Relaxed surfaces of Se3Ca4As2Cd2 (P-3m1)

Miller indices refer to the conventional cell with roughly a = 4.3 Å, c = 17.3 Å. A slab's termination, or an adsorbate's site, needn't be the most stable one. Unless it was free, the lattice is the bulk crystal's, which may come from another functional.

A (01-13) slab (8 As, 16 Ca, 8 Cd and 12 Se atoms), relaxed in r2SCAN+rVV10:
44
Lattice="4.2855 0 0 -2.1428 20.5693 0 0 0 26.4422" pbc="T T F"
Cd 2.143 8.838 7.775
As 0 10.361 7.759
Ca 2.143 12.485 8.249
Se 0 14.543 8.357
As 2.143 6.31 8.674
Ca 2.143 16.579 8.663
Se 0 18.638 8.651
Se 2.143 2.169 8.794
Ca 0 0.103 8.863
Ca 0 4.198 8.934
Cd 0 7.622 9.549
Cd 0 10.703 10.432
As 2.143 12.208 11.162
Ca 0 14.329 11.322
Se 2.143 16.419 11.552
Ca 0 18.494 11.616
Se 0 0.008 11.744
Ca 2.143 2.093 11.755
Se 0 4.178 11.847
Ca 2.143 6.255 11.92
As 0 8.364 12.089
Cd 2.143 9.85 12.644
Cd 2.143 12.728 13.799
As 0 14.214 14.353
Ca 2.143 16.323 14.522
Se 0 18.4 14.595
Se 2.143 2.001 14.699
Ca 2.143 20.485 14.687
Ca 0 4.085 14.826
Se 2.143 6.159 14.89
Ca 0 8.249 15.12
As 2.143 10.37 15.28
Cd 0 11.876 16.01
Cd 0 14.956 16.894
Ca 0 18.38 17.508
Ca 2.143 1.906 17.579
Se 2.143 20.409 17.649
Se 0 3.94 17.792
Ca 2.143 6 17.779
As 2.143 16.268 17.768
Se 0 8.035 18.085
Ca 2.143 10.093 18.194
As 0 12.217 18.683
Cd 2.143 13.74 18.668

A (0001) slab (2 As, 4 Ca, 2 Cd and 3 Se atoms), relaxed in r2SCAN+rVV10:
11
Lattice="4.2855 0 0 -2.1428 3.7114 0 0 0 30.4308" pbc="T T F"
Cd 0 2.474 7.705
As 2.143 1.237 8.408
Ca 0 0 10.203
Se 0 2.474 11.872
Ca 2.143 1.237 13.543
Se 0 0 15.215
Ca 0 2.474 16.888
Se 2.143 1.237 18.559
Ca 0 0 20.227
As 0 2.474 22.022
Cd 2.143 1.237 22.726

A (01-14) slab (8 As, 16 Ca, 8 Cd and 12 Se atoms), relaxed in r2SCAN+rVV10 with the first 22 atoms held:
44
Lattice="4.2855 0 0 0 22.7929 0 0 0 24.7253" pbc="T T F"
As 0 8.33 10.326
Ca 2.143 6.222 10.505
Cd 2.143 9.876 10.63
Se 0 4.149 10.654
Ca 2.143 2.075 10.804
Se 0 0 10.955
Ca 2.143 20.718 11.105
Cd 2.143 12.917 11.28
Se 0 18.643 11.256
Ca 2.143 16.571 11.404
As 0 14.463 11.583
As 2.143 10.747 13.142
Ca 0 8.639 13.321
Cd 0 12.293 13.446
Se 2.143 6.567 13.47
Ca 0 4.492 13.62
Se 2.143 2.417 13.771
Ca 0 0.342 13.922
Cd 0 15.335 14.096
Se 2.143 21.061 14.072
Ca 0 18.988 14.22
As 2.143 16.881 14.399
As 2.143 5.829 7.4
Ca 0 3.801 7.749
Se 2.143 1.732 7.848
Cd 0 7.123 7.884
Se 2.143 20.421 8.138
Ca 0 22.53 8.1
Se 2.143 16.285 8.438
Ca 0 18.419 8.393
As 2.143 12.066 8.634
Cd 0 10.556 8.687
Ca 0 14.284 8.665
Cd 2.143 14.654 16.038
Ca 2.143 10.926 16.06
As 0 13.144 16.091
Ca 2.143 6.791 16.332
Se 0 8.926 16.287
Ca 2.143 2.68 16.625
Se 0 4.789 16.588
Cd 2.143 18.087 16.841
Se 0 0.685 16.877
Ca 2.143 21.41 16.977
As 0 19.381 17.325

A (01-12) slab (12 As, 24 Ca, 12 Cd and 18 Se atoms), relaxed in r2SCAN+rVV10:
66
Lattice="8.5711 0 0 0 18.8209 0 0 0 25.2516" pbc="T T F"
Se 8.569 0.384 7.592
Ca 1.909 2.265 8.204
Ca 6.661 2.264 8.224
Se 4.284 4.024 8.4
Se 0.003 4.315 8.546
Cd 4.295 10.815 8.546
Cd 8.561 10.796 8.546
As 2.138 12.274 8.832
As 6.433 12.295 8.815
Ca 6.383 6.165 8.935
Ca 2.187 6.148 9.027
As 0.004 8.193 9.089
As 4.28 8.21 9.098
Ca 0.004 14.293 9.608
Ca 4.283 14.263 9.621
Se 2.179 16.242 10.087
Se 6.394 16.236 10.073
Cd 2.133 9.4 10.159
Cd 6.437 9.36 10.164
Ca 8.564 18.241 10.286
Ca 4.297 18.14 10.695
Se 2.184 1.458 10.955
Se 6.39 1.462 10.966
Ca 0.016 3.543 11.429
Ca 4.276 3.512 11.368
Cd 2.145 12.193 11.539
Cd 6.427 12.179 11.523
Se 6.416 5.571 11.758
Se 2.157 5.542 11.869
Ca 0.021 7.603 12.283
Ca 4.265 7.608 12.299
As 4.288 13.54 12.467
As 8.569 13.54 12.456
As 2.145 9.672 12.795
As 6.426 9.672 12.785
Ca 2.122 15.61 12.969
Ca 6.449 15.604 12.953
Se 8.557 17.67 13.383
Se 4.298 17.641 13.493
Cd 4.287 11.033 13.729
Cd 8.569 11.019 13.712
Ca 2.127 0.848 13.822
Ca 6.438 0.88 13.884
Se 4.324 2.929 14.286
Se 8.53 2.933 14.297
Ca 6.417 5.072 14.556
Ca 2.149 4.971 14.966
Cd 0.009 13.812 15.093
Cd 4.277 13.852 15.087
Se 4.32 6.976 15.179
Se 8.535 6.97 15.164
Ca 2.139 8.919 15.644
Ca 6.431 8.949 15.631
As 2.138 15.019 16.162
As 6.433 15.002 16.153
Ca 8.527 17.064 16.224
Ca 4.331 17.047 16.317
As 0.004 10.939 16.419
As 4.28 10.918 16.436
Se 2.14 0.077 16.705
Cd 2.153 12.416 16.706
Cd 6.418 12.397 16.706
Se 6.43 0.367 16.851
Ca 0.234 2.126 17.048
Ca 4.053 2.127 17.028
Se 2.145 4.007 17.66
